Relaxed structures: Cs2SnBrCl3I2

The Br and I atoms of Cs2SnBrCl3I2 were arranged in different patterns on the sites that they share. All patterns used one cell of 18 atoms with 6 of these sites, and the atoms and the lattice relaxed.

Cs2SnBrCl3I2 (Amm2), relaxed in PBEsol (VASP):
{"group": "Amm2", "cell": {"a": 10.9, "b": 10.986, "c": 11.004}, "sites": [["Br", "4c", 0.2408, 0, 0.4917], ["Cl", "2a", 0, 0, 0.2668], ["Cl", "2b", 0.5, 0, 0.7766], ["Cl", "4d", 0, 0.2249, 0.488], ["Cl", "4e", 0.5, 0.2259, 0.999], ["Cs", "8f", 0.2513, 0.2482, 0.7497], ["I", "2a", 0, 0, 0.7464], ["I", "2b", 0.5, 0, 0.26], ["I", "4c", 0.2403, 0, 0.002], ["Sn", "2a", 0, 0, 0.489], ["Sn", "2b", 0.5, 0, 0.0009]]}

Cs2SnBrCl3I2 (Amm2), relaxed in r2SCAN (VASP):
{"group": "Amm2", "cell": {"a": 11.08, "b": 11.139, "c": 11.193}, "sites": [["Br", "4c", 0.2376, 0, 0.492], ["Cl", "2a", 0, 0, 0.2705], ["Cl", "2b", 0.5, 0, 0.7797], ["Cl", "4d", 0, 0.222, 0.4884], ["Cl", "4e", 0.5, 0.2232, 0.9989], ["Cs", "8f", 0.2512, 0.248, 0.7493], ["I", "2a", 0, 0, 0.7432], ["I", "2b", 0.5, 0, 0.2567], ["I", "4c", 0.2432, 0, 0.002], ["Sn", "2a", 0, 0, 0.4892], ["Sn", "2b", 0.5, 0, 0.0007]]}

Cs2SnBrCl3I2 (Aem2), relaxed in PBEsol (VASP):
{"group": "Aem2", "cell": {"a": 10.905, "b": 10.99, "c": 10.988}, "sites": [["Br", "4c", 0.0041, 0.25, 0.2463], ["Cl", "4c", 0.2447, 0.25, 0.0217], ["Cl", "8d", 0.244, 0.0247, 0.2437], ["Cs", "4a", 0, 0, 0.4975], ["Cs", "4b", 0.5, 0, 0.4996], ["I", "4c", 0.2446, 0.25, 0.5038], ["I", "4c", 0.4955, 0.25, 0.7485], ["Sn", "4c", 0.2436, 0.25, 0.2452]]}

Cs2SnBrCl3I2 (Aem2), relaxed in r2SCAN (VASP):
{"group": "Aem2", "cell": {"a": 11.083, "b": 11.145, "c": 11.175}, "sites": [["Br", "4c", 0.0067, 0.25, 0.2466], ["Cl", "4c", 0.2439, 0.25, 0.0249], ["Cl", "8d", 0.2432, 0.0276, 0.2436], ["Cs", "4a", 0, 0, 0.4976], ["Cs", "4b", 0.5, 0, 0.4997], ["I", "4c", 0.2439, 0.25, 0.5004], ["I", "4c", 0.4989, 0.25, 0.7486], ["Sn", "4c", 0.2429, 0.25, 0.245]]}

Cs2SnBrCl3I2 (Cm), relaxed in PBEsol (VASP):
{"group": "Cm", "cell": {"a": 11.191, "b": 11.016, "c": 10.63, "beta": 90.4}, "sites": [["Br", "2a", 0.2381, 0, 0.9988], ["Br", "2a", 0.4863, 0, 0.2511], ["Cl", "2a", 0.2697, 0, 0.5017], ["Cl", "2a", 0.2804, 0.5, 0.0026], ["Cl", "4b", 0.001, 0.2251, 0.0014], ["Cl", "4b", 0.4869, 0.2246, 0.4975], ["Cs", "4b", 0.2508, 0.2479, 0.7532], ["Cs", "4b", 0.2545, 0.2477, 0.2408], ["I", "2a", 0.0004, 0, 0.7365], ["I", "2a", 0.0071, 0, 0.2662], ["I", "2a", 0.2424, 0.5, 0.4928], ["I", "2a", 0.4986, 0, 0.7655], ["Sn", "2a", 0.0017, 0, 0.0015], ["Sn", "2a", 0.489, 0, 0.4976]]}

Cs2SnBrCl3I2 (Cm), relaxed in r2SCAN (VASP):
{"group": "Cm", "cell": {"a": 11.374, "b": 11.166, "c": 10.802, "beta": 90.42}, "sites": [["Br", "2a", 0.2347, 0, 0.9997], ["Br", "2a", 0.4871, 0, 0.2536], ["Cl", "2a", 0.2734, 0, 0.5003], ["Cl", "2a", 0.2833, 0.5, 0.0034], ["Cl", "4b", 0.0006, 0.2223, 0.0018], ["Cl", "4b", 0.4877, 0.2216, 0.4967], ["Cs", "4b", 0.2503, 0.2478, 0.7536], ["Cs", "4b", 0.254, 0.2481, 0.2405], ["I", "2a", 0.0005, 0, 0.7401], ["I", "2a", 0.0074, 0, 0.2634], ["I", "2a", 0.2397, 0.5, 0.4933], ["I", "2a", 0.4978, 0, 0.7619], ["Sn", "2a", 0.0014, 0, 0.0021], ["Sn", "2a", 0.4894, 0, 0.4968]]}
